Relaxed structures: R-3 ZnPdF6(01-12) on Pnma YScO3(110)

2 cells of ZnPdF6(01-12) on 1 of YScO3(110), with [01-1-1] along [001]; the film is strained by +1.3% and +0.1% in the plane and +0.0% along its normal. The learned potential PET-MAD placed the film on the substrate, for up to three pairs of terminations. DFT then relaxed up to 6 Å on each side of the interface, with the rest of the substrate held and the rest of the film rigid, and the same atoms of each slab alone.

The strained slab of R-3 ZnPdF6(01-12) alone (72 F, 12 Pd and 12 Zn atoms), relaxed in r2SCAN+rVV10:
96
Lattice="5.4169 0 0 0 9.7409 0 0 0 34.56" pbc="T T F"
F 0.946 0.52 6.51
F 0.947 5.391 6.51
F 4.525 2.094 7.68
F 1.789 2.751 7.705
F 4.526 6.965 7.68
F 1.79 7.621 7.705
Pd 0.743 1.213 8.224
Pd 0.743 6.083 8.224
Zn 3.431 3.568 8.416
Zn 3.431 8.438 8.416
F 2.396 0.351 8.737
F 5.11 4.544 8.724
F 2.396 5.222 8.737
F 5.11 9.415 8.724
F 0.511 1.932 10.041
F 0.511 6.802 10.041
F 3.234 2.803 10.2
F 3.234 7.673 10.2
F 3.993 0.279 11.337
F 3.993 5.15 11.337
F 1.354 4.426 11.358
F 1.354 9.296 11.358
Zn 0.295 1.193 11.873
Pd 3 3.611 11.923
Zn 0.295 6.063 11.873
Pd 3 8.482 11.923
F 2.018 2.061 12.468
F 4.661 2.813 12.456
F 2.018 6.932 12.468
F 4.661 7.683 12.456
F 0.071 0.425 13.742
F 2.753 4.375 13.66
F 0.071 5.295 13.742
F 2.753 9.245 13.66
F 3.584 1.991 14.942
F 0.807 2.742 14.931
F 3.584 6.862 14.942
F 0.807 7.612 14.931
Pd 5.243 1.184 15.493
Zn 2.535 3.619 15.495
Pd 5.243 6.055 15.493
Zn 2.535 8.489 15.495
F 1.486 0.378 16.04
F 1.486 5.248 16.04
F 4.26 4.497 16.053
F 4.26 9.367 16.053
F 4.995 1.94 17.244
F 4.995 6.81 17.244
F 2.313 2.86 17.327
F 2.313 7.731 17.327
F 3.049 0.307 18.515
F 0.409 4.426 18.527
F 3.049 5.177 18.515
F 0.409 9.297 18.527
Zn 4.777 1.183 19.079
Pd 2.068 3.619 19.077
Zn 4.777 6.054 19.079
Pd 2.068 8.49 19.077
F 1.085 2.061 19.637
F 3.728 2.813 19.625
F 1.085 6.932 19.637
F 3.728 7.683 19.625
F 1.82 4.375 20.829
F 1.82 9.245 20.829
F 4.554 0.425 20.912
F 4.554 5.295 20.912
F 2.651 1.991 22.112
F 5.29 2.742 22.1
F 2.651 6.862 22.112
F 5.29 7.612 22.1
Pd 4.31 1.19 22.652
Zn 1.598 3.605 22.695
Pd 4.31 6.06 22.652
Zn 1.598 8.475 22.695
F 0.545 0.373 23.217
F 3.309 4.523 23.243
F 0.545 5.244 23.217
F 3.309 9.393 23.243
F 4.069 2.003 24.378
F 4.069 6.874 24.378
F 1.373 2.864 24.536
F 1.373 7.734 24.536
F 2.209 0.266 25.837
F 4.912 4.466 25.828
F 2.209 5.137 25.837
F 4.912 9.336 25.828
Zn 3.885 1.247 26.168
Zn 3.885 6.118 26.168
Pd 1.151 3.606 26.352
Pd 1.151 8.477 26.352
F 0.096 2.075 26.889
F 2.793 2.726 26.896
F 0.096 6.945 26.889
F 2.793 7.596 26.896
F 0.953 4.32 28.056
F 0.953 9.19 28.056

The interface (72 F, 48 O, 12 Pd, 16 Sc, 16 Y and 12 Zn atoms), relaxed in r2SCAN+rVV10:
176
Lattice="5.4169 0 0 0 9.7409 0 0 0 53.76" pbc="T T F"
O 0.704 5.636 6.868
Y 2.659 5.24 7.434
O 3.444 7.277 7.399
O 3.901 3.228 7.578
Sc 5.254 6.801 8.117
Sc 2.573 2.067 8.397
O 1.339 0.5 8.617
O 1.793 3.787 9.087
Y 2.679 8.495 9.098
O 4.268 5.472 9.35
Y 5.088 3.46 9.512
O 1.553 6.61 9.452
O 4.783 8.318 9.613
O 3.813 1.438 9.82
Sc 0.12 0.326 10.375
Sc 2.597 5.182 10.55
O 1.699 8.982 11.11
O 0.749 2.133 11.266
Y 0.076 7.031 11.345
O 3.719 3.709 11.556
O 1.009 5.007 11.786
Y 2.847 1.656 11.927
O 3.377 6.596 11.893
O 4.395 9.485 12.177
Sc 0 3.511 12.785
Sc 2.708 8.382 12.785
O 1.025 7.305 13.365
Y 2.606 5.322 13.647
O 2.006 0.429 13.678
O 4.392 2.051 13.895
O 1.683 3.296 13.989
Y 5.314 0.025 14.237
O 4.715 4.917 14.206
O 3.734 7.782 14.519
Sc 2.708 1.835 15.099
Sc 0 6.705 15.099
O 1.683 5.629 15.679
Y 0.102 3.646 15.961
O 0.702 8.494 15.992
O 3.734 0.374 16.209
O 1.025 1.619 16.303
O 3.41 3.241 16.52
Y 2.811 8.089 16.551
O 4.392 6.106 16.833
Sc 0 0.159 17.413
Sc 2.708 5.029 17.413
O 1.025 3.952 17.993
Y 2.606 1.969 18.275
O 2.006 6.817 18.306
O 4.392 8.439 18.523
O 1.683 9.684 18.617
O 4.715 1.565 18.834
Y 5.314 6.413 18.865
O 3.734 4.43 19.147
Sc 0 3.353 19.727
Sc 2.708 8.223 19.727
O 1.651 2.242 20.361
Y 0.147 0.299 20.63
O 0.683 5.124 20.646
O 3.727 6.724 20.754
O 1.014 7.995 20.898
Y 2.807 4.719 21.138
O 3.442 9.604 21.237
O 4.321 2.922 21.366
Sc 5.358 6.589 21.951
Sc 2.796 1.675 22.116
O 1.155 0.5 22.749
O 2.085 3.502 22.933
Y 2.479 8.307 23.085
O 4.272 5.218 23.225
Y 5.372 3.307 23.345
O 1.539 6.271 23.283
O 4.717 7.982 23.285
O 4.169 1.615 23.578
Sc 5.095 0.009 24.21
Sc 2.589 4.849 24.401
F 3.169 9.409 24.763
Y 5.409 6.61 25.062
O 0.801 4.386 25.244
O 3.157 6.799 25.285
O 0.814 8.599 25.366
F 3.563 3.177 25.516
F 4.608 0.739 26.462
F 1.756 1.385 26.505
F 4.199 5.192 26.783
F 1.411 6.098 27.024
Zn 0.826 9.344 27.112
Pd 3.406 2.111 27.166
Zn 0.654 4.201 27.156
Pd 3.19 6.786 27.224
F 4.908 7.611 27.327
F 2.444 8.466 27.76
F 5.036 2.77 27.914
F 2.371 3.534 27.907
F 3.166 1.175 28.825
F 0.445 0.215 28.972
F 0.444 5.079 29.032
F 3.217 6.184 29.1
F 1.189 7.704 30.215
F 3.982 8.475 30.231
F 1.204 2.807 30.252
F 3.972 3.562 30.261
Zn 2.936 1.93 30.762
Pd 0.22 4.379 30.79
Zn 2.92 6.842 30.842
Pd 0.22 9.255 30.771
F 1.883 0.318 31.33
F 4.656 1.07 31.342
F 1.883 5.189 31.33
F 4.656 5.94 31.342
F 5.392 3.627 32.534
F 5.392 8.497 32.534
F 2.71 2.706 32.617
F 2.71 7.577 32.617
F 3.445 0.389 33.805
F 0.806 1.14 33.817
F 3.445 5.26 33.805
F 0.806 6.01 33.817
Pd 2.465 1.947 34.367
Zn 5.173 4.383 34.369
Pd 2.465 6.817 34.367
Zn 5.173 9.253 34.369
F 4.125 2.754 34.915
F 1.481 3.505 34.927
F 4.125 7.624 34.915
F 1.481 8.375 34.927
F 2.217 1.191 36.118
F 2.217 6.062 36.118
F 4.951 0.271 36.201
F 4.951 5.141 36.201
F 0.271 2.824 37.39
F 3.047 3.575 37.401
F 0.271 7.695 37.39
F 3.047 8.445 37.401
Zn 1.998 1.948 37.953
Pd 4.707 4.382 37.951
Zn 1.998 6.818 37.953
Pd 4.707 9.253 37.951
F 0.95 0.318 38.499
F 3.723 1.07 38.512
F 0.95 5.189 38.499
F 3.723 5.94 38.512
F 4.459 3.627 39.703
F 4.459 8.497 39.703
F 1.776 2.706 39.786
F 1.776 7.577 39.786
F 2.512 0.389 40.974
F 5.289 1.14 40.986
F 2.512 5.26 40.974
F 5.289 6.01 40.986
Pd 1.532 1.941 41.526
Pd 1.532 6.812 41.526
Zn 4.237 4.397 41.569
Zn 4.237 9.267 41.569
F 3.184 2.758 42.091
F 0.53 3.479 42.117
F 3.184 7.628 42.091
F 0.53 8.349 42.117
F 1.291 1.128 43.252
F 1.291 5.998 43.252
F 4.011 0.267 43.41
F 4.011 5.138 43.41
F 4.848 2.865 44.711
F 2.134 3.536 44.702
F 4.848 7.735 44.711
F 2.134 8.406 44.702
Zn 1.107 1.884 45.042
Zn 1.107 6.754 45.042
Pd 3.79 4.395 45.226
Pd 3.79 9.266 45.226
F 0.015 0.405 45.77
F 2.735 1.056 45.763
F 0.015 5.276 45.77
F 2.735 5.927 45.763
F 3.591 3.682 46.93
F 3.591 8.552 46.93
